Relaxed structures: amorphous Hf56Si23Al21 oxide

A learned potential made each cell by melting and quenching, and DFT then relaxed it at 0 K.

A cell of the glass, with its volume free (Al8Hf20O68Si8), relaxed in r2SCAN+rVV10:
104
Lattice="10.8539 0 0 0 10.8539 0 0 0 10.8539" pbc="T T T"
O 4.655 3.673 0.079
Al 4.72 8.651 0.078
Al 8.721 4.414 0.332
O 5.993 9.991 0.331
Al 10.499 2.084 0.383
O 7.017 5.331 0.398
Si 7.832 6.761 0.373
O 2.213 4.352 0.521
O 8.697 9.894 0.523
Hf 0.622 5.437 0.617
O 10.339 3.762 0.713
O 9.318 6.119 0.713
O 1.186 7.479 0.797
O 6.262 1.767 1.04
O 4.37 7.508 1.283
Hf 3.091 2.928 1.418
O 7.069 7.779 1.375
Al 10.364 10.089 1.371
O 2.681 0.934 1.525
Hf 6.12 3.847 1.598
O 10.654 0.961 1.696
O 8.14 3.606 1.828
Hf 7.325 9.656 2.169
O 1.019 9.639 2.526
O 1.239 5.673 2.637
O 5.739 5.527 2.731
O 4.414 3.428 2.776
O 9.361 9.458 2.804
O 5.285 9.736 2.813
O 1.706 2.889 2.942
Hf 1.639 7.73 2.87
Hf 5.342 7.459 3.004
Hf 1.496 0.726 3.232
Al 8.529 3.967 3.531
O 7.819 0.36 3.667
O 3.403 7.807 3.728
O 7.103 8.289 3.788
O 6.764 3.562 3.895
Al 1.573 4.416 3.864
O 9.392 5.392 3.863
Si 9.213 10.435 4.096
O 10.473 0.554 4.26
Si 4.735 10.339 4.258
O 3.096 10.558 4.316
O 5.397 0.953 4.4
Hf 4.973 4.583 4.45
O 8.963 2.652 4.635
O 0.853 7.353 4.587
O 3.021 5.107 4.678
Hf 7.019 1.868 4.988
O 5.223 6.547 5.043
O 1.644 1.506 5.184
O 0.488 4.127 5.23
O 5.217 9.301 5.439
O 8.805 9.614 5.412
Hf 10.267 6.157 5.475
Hf 3.174 7.055 5.641
Hf 10.637 2.189 5.729
Hf 6.979 8.161 5.84
O 5.025 3.221 5.918
O 8.347 6.645 5.958
Hf 2.281 0.015 6.445
O 2.28 8.828 6.416
O 0.142 10.817 6.715
O 1.546 6.237 6.773
O 6.533 1.415 6.925
O 10.362 7.992 6.927
O 7.513 3.867 7.019
Al 9.55 9.544 7.033
O 3.867 1.08 7.076
Si 5.049 2.132 7.125
O 9.202 1.654 7.214
O 10.028 5.123 7.242
Al 1.146 7.875 7.417
O 6.488 6.808 7.463
O 3.922 7.029 7.466
O 7.696 9.173 7.495
O 0.665 2.611 7.574
Hf 8.136 5.513 7.769
Hf 1.171 4.559 7.908
Si 5.187 6.924 8.415
O 1.88 0.062 8.494
Hf 7.844 2.386 8.453
Hf 10.799 0.944 8.593
O 5.386 2.937 8.552
O 3.027 4.063 8.618
O 9.578 10.105 8.762
O 1.416 7.951 9.078
O 5.166 5.528 9.237
Si 4.454 4.084 9.346
O 8.329 4.161 9.441
O 5.386 8.209 9.389
O 6.944 0.681 9.48
O 0.542 5.364 9.507
Hf 7.797 9.507 9.493
O 8.009 7.447 9.762
O 9.391 1.784 9.877
O 4.35 0.955 10.19
O 1.092 1.793 10.259
Hf 2.494 0.358 10.373
Si 1.531 8.558 10.499
Si 5.864 0.759 10.719
O 3.046 9.235 10.674
O 0.648 9.907 10.785

A cell of the glass, with its volume free (Al6Hf19O63Si8), relaxed in r2SCAN+rVV10:
96
Lattice="10.3907 0 0 0 10.3907 0 0 0 10.3907" pbc="T T T"
O 2.7 1.711 0.638
O 0.735 3.555 0.742
O 9.652 7.946 0.706
Hf 0.273 9.933 0.687
O 4.965 3.008 0.828
O 1.909 8.69 0.791
O 8.771 4.569 0.916
Hf 4.435 4.986 0.866
O 6.778 8.744 0.96
O 4.14 9.683 1.098
Al 4.336 1.187 1.247
O 4.254 7.186 1.16
O 8.624 10.364 1.171
O 7.623 2.483 1.417
Hf 0.032 5.572 1.613
Si 7.626 4.016 1.932
Al 5.307 8.521 1.942
O 6.365 5.075 1.978
O 0.501 1.037 2.154
Hf 8.396 8.374 2.235
Hf 1.686 2.645 2.417
O 5.598 0.695 2.476
O 3.22 4.504 2.507
O 1.56 6.443 2.803
O 8.848 6.505 2.805
Hf 2.315 8.362 2.828
O 0.35 9.04 2.78
Hf 7.488 0.977 2.853
O 3.393 1.684 2.96
O 0.407 4.218 3.1
O 6.487 7.623 3.129
Al 7.206 5.95 3.413
O 8.04 4.218 3.488
O 4.433 9.076 3.497
Si 2.702 5.525 3.671
O 8.455 9.77 3.676
Hf 10.38 0.393 4.032
O 3.591 6.847 3.997
O 8.81 1.8 4.083
Hf 4.44 0.673 4.274
O 0.945 2.165 4.374
O 2.205 9.799 4.408
O 6.372 1.201 4.685
Hf 9.736 3.537 4.77
O 6.202 5.875 4.871
O 2.538 4.604 5.007
Hf 5.229 7.885 5.021
O 1 7.677 5.219
O 9.722 5.277 5.583
Si 1.53 9.095 5.746
O 6.943 8.416 5.78
O 3.554 2.165 5.922
O 7.274 3.622 5.892
O 4.534 9.921 5.981
O 0.38 10.186 6.042
Si 6.274 4.849 6.134
Al 10.376 6.674 6.244
Hf 7.475 1.665 6.284
Si 3.266 3.797 6.269
O 4.782 4.347 6.445
O 9.468 2.216 6.472
O 4.394 7.265 6.733
O 8.422 10.305 6.819
O 9.17 7.728 7.05
Si 7.907 8.768 6.988
O 2.362 8.946 7.101
O 6.827 5.727 7.366
Hf 3.904 0.785 7.507
O 5.971 1.48 7.609
O 2.408 4.215 7.592
O 0.817 6.485 7.769
Si 3.578 8.105 7.791
Hf 10.238 0.901 7.863
O 1.926 1.144 7.966
O 7.252 8.747 8.475
O 0.141 3.208 8.559
O 3.992 2.415 8.738
Al 1.997 5.644 8.833
O 4.135 9.317 8.778
Si 7.139 5.3 8.884
O 7.668 3.73 8.979
O 3.056 7.163 9.031
O 10.152 9.413 9.048
O 8.376 1.305 9.102
Hf 9.85 7.363 9.113
Hf 2.018 2.72 9.435
Hf 5.852 2.661 9.393
O 8.206 6.323 9.447
O 5.702 5.01 9.622
Hf 7.341 10.106 9.898
O 0.339 1.264 9.967
O 2.91 4.626 10.034
Hf 9.375 2.908 10.059
O 0.718 6.051 10.148
O 5.772 0.845 10.241
Al 3.494 8.447 10.374

A cell of the glass, with its volume free (Al8Hf19O66Si8), relaxed in r2SCAN+rVV10:
101
Lattice="10.6525 0 0 0 10.6525 0 0 0 10.6525" pbc="T T T"
Hf 1.501 1.655 0.029
Hf 1.739 4.907 0.016
Hf 7.099 7.512 0.09
Hf 7.894 1.873 0.278
O 1.262 6.966 0.443
Si 1.891 8.447 0.397
O 4.911 7.075 0.467
O 3.409 0.774 0.571
O 6.243 0.675 0.651
O 8.407 6.286 1.026
O 2.401 3.193 1.07
O 0.165 4.773 1.141
Hf 9.973 10.161 1.115
O 7.907 3.477 1.255
O 4.941 3.69 1.294
O 6.961 8.692 1.601
O 0.944 0.603 1.673
O 8.454 0.566 1.792
Hf 10.284 6.501 1.794
O 2.418 8.799 1.895
O 3.164 5.328 1.998
Al 4.684 6.405 2.057
Si 3.557 3.62 2.229
Al 7.816 4.928 2.216
O 10.433 8.635 2.286
Hf 2.927 0.18 2.527
O 6.254 5.733 2.505
Hf 6.592 10.351 2.564
O 3.546 2.053 2.932
O 4.656 10.103 2.94
O 9.129 5.701 3.314
O 1.021 6.641 3.28
Al 1.357 8.374 3.437
O 6.302 1.634 3.662
O 4.309 4.017 3.781
O 7.393 4.042 3.819
O 4.482 6.733 3.771
O 1.454 10.078 3.993
O 1.606 4.035 4.077
O 7.521 9.604 4.157
Al 4.694 2.264 4.347
Hf 2.551 5.739 4.273
Hf 5.785 5.319 4.536
Si 7.243 2.625 4.577
O 2.518 7.87 4.748
O 0.522 1.71 4.772
Si 9.047 5.951 4.928
Si 0.645 0.186 5.202
O 7.436 6.395 5.214
O 9.661 7.404 5.345
O 8.491 2.08 5.367
O 3.981 1.213 5.497
O 5.981 3.148 5.58
Hf 7.92 8.458 5.587
O 9.835 10.218 5.615
Hf 0.55 3.479 5.668
O 9.615 4.75 5.792
O 4.13 5.63 5.894
O 1.554 5.577 6.22
O 5.847 8.445 6.176
Hf 3.813 7.877 6.273
O 1.553 0.127 6.574
O 6.84 0.731 6.827
O 2.097 3.141 6.921
Hf 8.928 0.859 6.974
Hf 3.174 1.439 7.239
O 1.944 8.019 7.226
O 3.835 9.651 7.317
O 10.196 2.356 7.385
Al 0.869 6.661 7.484
Hf 3.225 4.849 7.626
O 8.03 9.201 7.552
Hf 6.27 2.554 7.702
O 4.356 3.148 7.68
O 6.982 4.414 7.74
Hf 5.824 9.827 7.692
O 4.143 6.773 8.066
O 10.36 7.715 8.301
Hf 1.469 9.618 8.311
O 10.111 10.208 8.32
O 4.94 0.853 8.595
O 1.625 5.64 8.729
Si 9.23 8.811 8.658
O 8.039 1.855 8.784
Si 7.733 5.193 8.947
O 7.908 6.8 8.871
O 2.137 0.798 8.951
Al 9.951 2.891 9.05
O 9.052 4.366 9.334
O 5.841 8.688 9.344
Al 4.392 7.673 9.535
O 0.971 3.297 9.621
O 3.824 4.667 9.768
O 2.943 8.608 9.824
O 5.804 2.747 9.861
O 6.48 5.218 10.153
O 8.753 8.955 10.228
Al 4.891 1.149 10.349
O 9.972 1.541 10.43
Si 5.235 4.177 10.433
O 0.802 9.492 10.403

A cell of the glass, with its volume free (Al8Hf20O68Si8), relaxed in r2SCAN+rVV10:
104
Lattice="10.8267 0 0 0 10.8267 0 0 0 10.8267" pbc="T T T"
Hf 0.966 6.64 0.023
Hf 7.78 1.533 0.241
O 3.829 1.413 0.372
O 9.722 7.405 0.435
Hf 4.712 7.617 0.36
O 9.326 3.051 0.478
Hf 1.797 0.698 0.721
O 7.804 5.477 0.737
O 6.352 2.906 0.754
O 2.439 5.291 0.892
O 5.149 5.808 0.885
O 1.266 2.708 1.019
Al 6.361 4.596 1.317
Al 5.032 1.968 1.517
Hf 8.182 7.193 1.72
O 6.108 0.634 1.888
O 0.894 7.082 1.901
O 8.989 0.983 1.99
O 5.083 8.682 1.976
O 2.285 10.071 2
O 10.387 9.458 2.11
Hf 10.295 2.799 2.222
O 7.875 9.323 2.238
O 4.17 3.112 2.518
O 0.222 4.672 2.585
Al 6.188 9.891 2.568
Si 9.141 10.332 2.676
Hf 2.242 5.505 2.844
O 3.063 7.456 2.804
O 0.893 1.405 2.948
Hf 1.361 8.734 2.997
O 6.391 4.317 3.054
O 6.689 6.976 3.129
O 9.091 6.668 3.484
Si 4.951 3.985 3.691
O 9.037 3.297 3.786
O 4.124 5.441 3.753
Hf 4.821 7.501 3.791
Al 10.425 5.642 3.899
Si 1.786 2.024 4.177
O 1.967 3.678 4.276
O 1.063 6.573 4.317
O 6.042 9.385 4.251
O 9.106 10.46 4.296
O 3.107 1.232 4.58
Al 7.573 6.692 4.665
O 0.913 9.313 4.93
O 4.923 3.252 5.096
Si 8.829 3.897 5.29
O 3.478 8.036 5.344
O 0.586 1.882 5.359
O 10.346 4.666 5.408
O 5.885 6.759 5.499
O 7.98 5.258 5.561
Hf 7.45 10.044 5.593
O 6.486 1.024 5.712
O 8.117 8.039 5.809
Hf 10.818 0.063 5.916
Hf 4.479 1.58 6.098
Hf 1.562 7.393 6.117
O 4.355 10.358 6.193
Hf 1.225 3.884 6.356
O 8.47 2.901 6.48
O 9.037 0.228 6.736
Si 3.902 8.951 6.651
O 1.962 5.628 6.838
O 2.634 2.526 6.987
O 10.704 7.639 6.991
Si 5.643 6.637 7.098
O 1.197 0.29 7.475
Hf 7.45 1.543 7.506
O 4.897 5.274 7.472
Hf 8.914 7.226 7.526
O 4.931 8.042 7.517
O 2.531 8.716 7.554
O 6.901 10.183 7.56
O 5.707 2.705 7.668
O 0.016 3.412 7.826
Si 2.261 1.345 8.111
O 6.93 6.795 8.094
O 3.822 0.858 8.25
Si 5.262 4.047 8.514
O 8.811 8.66 8.859
O 8.974 5.642 8.955
O 8.43 2.166 9.19
Hf 9.719 3.801 9.34
Al 2.306 8.851 9.309
O 3.94 3.824 9.402
O 6.484 4.546 9.438
Hf 6.882 9.512 9.402
O 1.713 1.997 9.48
O 0.67 8.318 9.647
O 6.216 0.705 9.746
Al 7.358 6.006 9.797
Al 4.379 0.283 9.857
O 0.61 4.816 10.009
O 4.947 9.344 9.987
O 2.654 10.362 10.041
O 2.879 7.458 10.28
Hf 2.284 3.699 10.459
Hf 9.958 9.315 10.514
O 6.826 7.629 10.604
O 8.209 10.356 10.669
O 0.092 0.15 10.759

A cell of the glass, with its volume free (Al6Hf19O63Si8), relaxed in r2SCAN+rVV10:
96
Lattice="10.6016 0 0 0 10.6016 0 0 0 10.6016" pbc="T T T"
O 9.761 3.69 0.004
Hf 0.219 5.515 0.106
Hf 8.14 7.339 0.103
O 1.761 4.144 0.468
Hf 6.695 10.174 0.494
O 0.069 0.669 0.583
Hf 3.496 5.47 0.602
O 2.744 1.724 0.837
O 8.517 9.328 0.809
Hf 0.7 2.551 1.008
O 1.688 6.55 1.099
O 4.458 6.998 1.223
Si 6.621 2.37 1.435
O 5.117 2.857 1.433
O 9.63 6.269 1.562
O 7.159 6.774 1.773
O 0.328 8.86 1.951
O 5.884 9.22 2.11
O 6.945 0.949 2.214
O 7.435 3.525 2.243
Hf 9.651 10.193 2.246
O 3.478 4.714 2.546
O 9.953 2.969 2.629
Hf 3.557 2.588 2.671
O 1.569 2.352 2.849
Hf 1.039 7.303 2.897
Hf 5.367 7.397 2.884
Al 8.443 6.553 2.992
Si 8.601 3.526 3.327
O 4.344 0.967 3.42
O 3.134 7.24 3.528
O 8.205 9.685 3.64
Hf 5.889 10.479 3.777
O 0.059 0.395 3.918
Al 0.255 2.123 3.999
O 8.689 5.007 3.969
O 9.741 7.337 3.975
O 7.161 7.206 4.19
O 1.087 5.631 4.279
O 1.596 8.77 4.324
O 4.677 8.872 4.419
Hf 3.146 5.426 4.539
O 5.105 5.872 4.489
O 8.71 2.451 4.579
O 3.339 3.35 4.656
Si 3.136 8.451 4.962
O 6.543 1.086 5.194
Hf 8.42 8.59 5.341
O 0.949 2.492 5.524
O 6.734 3.725 5.623
Hf 10.099 5.845 5.638
Si 7.456 2.287 5.678
Hf 6.673 5.706 5.726
Hf 0.621 10.029 5.674
Si 2.443 2.908 5.951
O 3.034 7.166 6.072
O 2.841 9.727 6.07
O 9.196 10.415 6.159
O 8.4 6.645 6.311
O 10.353 8.23 6.269
O 6.803 8.802 6.454
O 2.375 4.451 6.617
O 9.501 4.251 6.751
O 3.229 1.944 6.873
O 7.886 1.903 7.224
O 1.16 0.338 7.347
O 0.678 6.287 7.274
Al 3.135 0.302 7.415
O 5.855 5.824 7.514
O 4.96 0.287 7.709
Al 8.731 0.268 7.817
Si 1.595 5.088 7.916
Al 2.756 7.545 7.904
Al 10.451 7.857 8.085
Hf 5.869 9.123 8.131
O 4.167 8.325 8.369
Hf 9.228 3.361 8.515
O 6.97 3.668 8.634
O 1.417 8.546 8.571
O 9.607 9.414 8.603
O 9.842 1.44 8.699
Hf 6.088 1.779 8.718
O 0.608 4.147 8.729
O 7.244 0.034 8.851
O 2.558 5.972 8.88
Si 6.243 5.141 8.954
O 2.65 0.387 9.242
Hf 0.621 10.475 9.234
O 4.34 2.439 9.349
O 9.934 6.92 9.539
O 7.551 5.868 9.557
O 5.005 5.029 9.954
O 6.602 8.432 9.952
Si 3.661 1.246 10.202
O 4.918 0.257 10.488
O 7.103 1.836 10.569

A cell of the glass, with its volume free (Al8Hf19O66Si8), relaxed in r2SCAN+rVV10:
101
Lattice="10.6915 0 0 0 10.6915 0 0 0 10.6915" pbc="T T T"
O 6.666 6.816 0.014
O 0.571 5.283 0.214
O 6.905 3.885 0.27
Si 8.33 7.375 0.387
O 1.899 8.978 0.459
Hf 0.672 3.299 0.593
O 4.173 7.646 0.589
O 5.206 2.273 0.738
O 10.557 1.321 0.763
O 4.608 5.13 0.763
O 8.781 5.731 0.799
O 10.177 7.774 0.784
O 2.605 3.444 0.974
Hf 0.121 9.981 1.082
Hf 3.517 1.629 1.689
Hf 5.851 6.834 1.901
O 7.815 7.785 1.925
O 1.833 6.608 1.993
Hf 10.44 6.062 2.142
Hf 3.2 8.659 2.127
Hf 6.339 3.079 2.329
Hf 3.181 4.852 2.402
O 9.235 10.05 2.378
O 0.419 4.018 2.525
O 3.938 10.549 2.524
O 8.357 2.681 2.711
O 5.33 8.58 2.698
O 1.296 9.605 2.721
O 6.563 5.131 2.792
O 4.329 3.237 2.937
O 6.396 1.107 2.992
O 2.029 1.645 3.053
O 4.2 6.472 3.08
O 10.22 7.61 3.414
Al 8.574 8.487 3.441
O 9.168 5.171 3.463
Hf 8.369 0.751 3.587
Al 9.762 3.432 3.555
O 10.281 1.627 3.922
Hf 5.435 10.124 3.946
O 7.348 9.731 3.991
O 2.96 8.47 4.181
Si 1.158 1.436 4.345
O 2.67 5.085 4.395
Hf 0.897 8.683 4.451
O 6.465 3.339 4.64
Hf 7.528 5.183 4.597
O 7.715 7.258 4.59
O 9.6 9.436 4.913
Hf 3.717 6.836 5.114
O 1.28 0.035 5.263
O 9.331 3.58 5.294
O 5.437 0.894 5.482
O 1.42 2.584 5.456
Al 2.521 3.874 5.606
O 5.559 6.068 5.594
O 1.274 7.063 5.617
O 5.246 8.699 5.644
Si 5.541 2.502 5.651
O 8.151 1.302 5.798
O 4.078 3.149 5.922
Si 9.173 2.417 6.416
Si 9.112 9.228 6.426
Hf 6.885 7.451 6.48
O 7.859 5.537 6.624
O 7.55 9.625 6.707
Al 0.894 0.369 6.975
O 3.178 7.791 6.98
O 2.796 4.798 7.108
O 10.329 1.571 7.246
O 8.986 7.791 7.174
O 5.96 2.634 7.251
Al 4.518 8.866 7.299
O 10.415 9.723 7.298
Hf 6.612 0.619 7.473
O 10.525 5.29 7.492
Hf 1.528 6.426 7.496
O 8.725 3.302 7.713
Al 4.301 3.73 7.694
Si 8.97 4.941 7.67
O 2.226 0.585 8.018
O 5.045 10.338 8.031
O 5.602 7.641 8.112
Al 9.855 8.664 8.82
O 7.916 0.938 8.916
O 5.166 4.719 8.897
O 0.572 7.616 8.867
O 3.727 2.668 8.998
O 8.316 5.347 9.094
O 2.835 6.402 9.247
Si 2.488 1.605 9.251
Hf 9.733 1.456 9.44
O 1.062 2.455 9.393
Hf 4.854 6.595 9.684
O 8.442 8.238 9.739
O 10.258 10.191 9.751
O 9.374 3.305 10.436
Al 5.126 3.709 10.397
Si 8.299 4.521 10.473
Hf 1.533 7.098 10.597
O 2.736 0.906 10.688
